Relaxed crystal structures

MnIr2O5 (P63/mmc), relaxed in r2SCAN+U:
{"group": "P6_3/mmc", "cell": {"a": 3.22, "c": 19.889}, "sites": [["Mn", "2c", "1/3", "2/3", 0.25], ["Ir", "4e", 0, 0, 0.1025], ["O", "2b", 0, 0, 0.25], ["O", "4f", "1/3", "2/3", 0.1495], ["O", "4f", "1/3", "2/3", 0.5611]]}

MnIr2O5 (C2/c), relaxed in r2SCAN+U:
{"group": "C2/c", "cell": {"a": 9.557, "b": 5.318, "c": 7.406, "beta": 109.74}, "sites": [["Mn", "4a", 0, 0, 0], ["Ir", "8f", 0.1208, 0.4995, 0.213], ["O", "4e", 0, 0.8067, 0.25], ["O", "8f", 0.9071, 0.3522, 0.0475], ["O", "8f", 0.8088, 0.8355, 0.8453]]}

MnIr2O5 (Cc), relaxed in r2SCAN+U:
{"group": "Cc", "cell": {"a": 15.638, "b": 4.852, "c": 5.491, "beta": 125.17}, "sites": [["Ir", "4a", 0, 0.2521, 0], ["Ir", "4a", 0.8083, 0.2499, 0.0288], ["Mn", "4a", 0.1807, 0.2583, 0.9107], ["O", "4a", 0.0446, 0.5731, 0.262], ["O", "4a", 0.9505, 0.0796, 0.2325], ["O", "4a", 0.1539, 0.0924, 0.2178], ["O", "4a", 0.8553, 0.5936, 0.2841], ["O", "4a", 0.2475, 0.5597, 0.2271]]}

MnIr2O5 (Pmn21), relaxed in r2SCAN+U:
{"group": "Pmn2_1", "cell": {"a": 3.16, "b": 60.427, "c": 4.493}, "sites": [["Ir", "2a", 0, 0.3524, 0], ["Ir", "2a", 0, 0.2783, -0.0019], ["Ir", "2a", 0, 0.2041, -0.0025], ["Ir", "2a", 0, 0.1299, -0.0026], ["Ir", "2a", 0, 0.0557, -0.0028], ["Ir", "2a", 0, 0.9814, -0.0028], ["Ir", "2a", 0, 0.9073, -0.0027], ["Ir", "2a", 0, 0.8331, -0.0026], ["Ir", "2a", 0, 0.7588, -0.0029], ["Ir", "2a", 0, 0.6845, -0.0049], ["Mn", "2a", 0, 0.3869, 0.375], ["Mn", "2a", 0, 0.5917, 0.3657], ["Mn", "2a", 0, 0.4369, 0.3611], ["Mn", "2a", 0, 0.5395, 0.3604], ["Mn", "2a", 0, 0.488, 0.3603], ["O", "2a", 0, 0.3837, 0.8193], ["O", "2a", 0, 0.3019, 0.6963], ["O", "2a", 0, 0.227, 0.6896], ["O", "2a", 0, 0.1527, 0.6887], ["O", "2a", 0, 0.0785, 0.6885], ["O", "2a", 0, 0.0043, 0.6885], ["O", "2a", 0, 0.9301, 0.6885], ["O", "2a", 0, 0.8559, 0.6887], ["O", "2a", 0, 0.7818, 0.6896], ["O", "2a", 0, 0.708, 0.6956], ["O", "2a", 0, 0.6354, 0.732], ["O", "2a", 0, 0.3279, 0.2835], ["O", "2a", 0, 0.2552, 0.3038], ["O", "2a", 0, 0.1812, 0.3059], ["O", "2a", 0, 0.107, 0.306], ["O", "2a", 0, 0.0328, 0.306], ["O", "2a", 0, 0.9586, 0.306], ["O", "2a", 0, 0.8844, 0.306], ["O", "2a", 0, 0.8101, 0.3057], ["O", "2a", 0, 0.7357, 0.3028], ["O", "2a", 0, 0.6601, 0.2857], ["O", "2a", 0, 0.5886, 0.8568], ["O", "2a", 0, 0.4348, 0.8598], ["O", "2a", 0, 0.5378, 0.8602], ["O", "2a", 0, 0.4865, 0.8603]]}

MnIr2O5 (C2/m), relaxed in r2SCAN+U:
{"group": "C2/m", "cell": {"a": 87.1, "b": 3.158, "c": 6.351, "beta": 92.3}, "sites": [["Ir", "4i", 0.0182, 0, 0.26], ["Ir", "4i", 0.5182, 0, 0.7599], ["Ir", "4i", 0.0547, 0, 0.7797], ["Ir", "4i", 0.5547, 0, 0.2796], ["Ir", "4i", 0.0911, 0, 0.2989], ["Ir", "4i", 0.5912, 0, 0.7986], ["Ir", "4i", 0.1277, 0, 0.8168], ["Ir", "4i", 0.6276, 0, 0.316], ["Ir", "4i", 0.1639, 0, 0.3249], ["Ir", "4i", 0.6643, 0, 0.8336], ["Mn", "4i", 0.189, 0, 0.5856], ["Mn", "4i", 0.713, 0, 0.3545], ["Mn", "4i", 0.7105, 0, 0.8948], ["Mn", "4i", 0.2371, 0, 0.6245], ["Mn", "4i", 0.2378, 0, 0.1207], ["O", "4i", 0.0182, 0, 0.5684], ["O", "4i", 0.0182, 0, 0.9515], ["O", "4i", 0.5043, 0, 0.2523], ["O", "4i", 0.5322, 0, 0.2678], ["O", "4i", 0.0547, 0, 0.088], ["O", "4i", 0.0547, 0, 0.4712], ["O", "4i", 0.5407, 0, 0.7719], ["O", "4i", 0.5687, 0, 0.7877], ["O", "4i", 0.0911, 0, 0.6072], ["O", "4i", 0.0913, 0, 0.9903], ["O", "4i", 0.5772, 0, 0.2907], ["O", "4i", 0.6051, 0, 0.3081], ["O", "4i", 0.1273, 0, 0.1248], ["O", "4i", 0.1279, 0, 0.5082], ["O", "4i", 0.6137, 0, 0.807], ["O", "4i", 0.6416, 0, 0.8309], ["O", "4i", 0.1633, 0, 0.6385], ["O", "4i", 0.1651, 0, 0.0217], ["O", "4i", 0.65, 0, 0.3153], ["O", "4i", 0.6789, 0, 0.3467], ["O", "4i", 0.6872, 0, 0.7989], ["O", "4i", 0.2122, 0, 0.5942], ["O", "4i", 0.2131, 0, 0.1206], ["O", "4i", 0.7377, 0, 0.3715], ["O", "4i", 0.7368, 0, 0.8702]]}

MnIr2O5 (P42/mnm), relaxed in r2SCAN+U:
{"group": "P4_2/mnm", "cell": {"a": 10.834, "c": 3.098}, "sites": [["Ir", "8i", 0.9384, 0.2978, 0], ["Mn", "4f", 0.1626, 0.1626, 0], ["O", "8i", 0.302, 0.5027, 0], ["O", "8i", 0.1015, 0.3814, 0], ["O", "4g", 0.7656, 0.2344, 0]]}

MnIr2O5 (C2/m), relaxed in r2SCAN+U:
{"group": "C2/m", "cell": {"a": 53.72, "b": 3.144, "c": 6.319, "beta": 91.7}, "sites": [["Mn", "4i", 0.1435, 0, 0.4372], ["Mn", "4i", 0.2503, 0, 0.7743], ["Mn", "4i", 0.3554, 0, 0.0802], ["Ir", "4i", 0.0293, 0, 0.2562], ["Ir", "4i", 0.0897, 0, 0.7682], ["Ir", "4i", 0.1952, 0, 0.1004], ["Ir", "4i", 0.3029, 0, 0.4007], ["Ir", "4i", 0.4118, 0, 0.7306], ["Ir", "4i", 0.4701, 0, 0.2434], ["O", "4i", 0.0071, 0, 0.75], ["O", "4i", 0.0527, 0, 0.7646], ["O", "4i", 0.0656, 0, 0.2611], ["O", "4i", 0.1113, 0, 0.2764], ["O", "4i", 0.127, 0, 0.7671], ["O", "4i", 0.1581, 0, 0.1164], ["O", "4i", 0.2315, 0, 0.0761], ["O", "4i", 0.267, 0, 0.3606], ["O", "4i", 0.2989, 0, 0.7071], ["O", "4i", 0.3103, 0, 0.0955], ["O", "4i", 0.3388, 0, 0.4403], ["O", "4i", 0.4098, 0, 0.0385], ["O", "4i", 0.4113, 0, 0.4235], ["O", "4i", 0.4703, 0, 0.5518], ["O", "4i", 0.4707, 0, 0.9355]]}
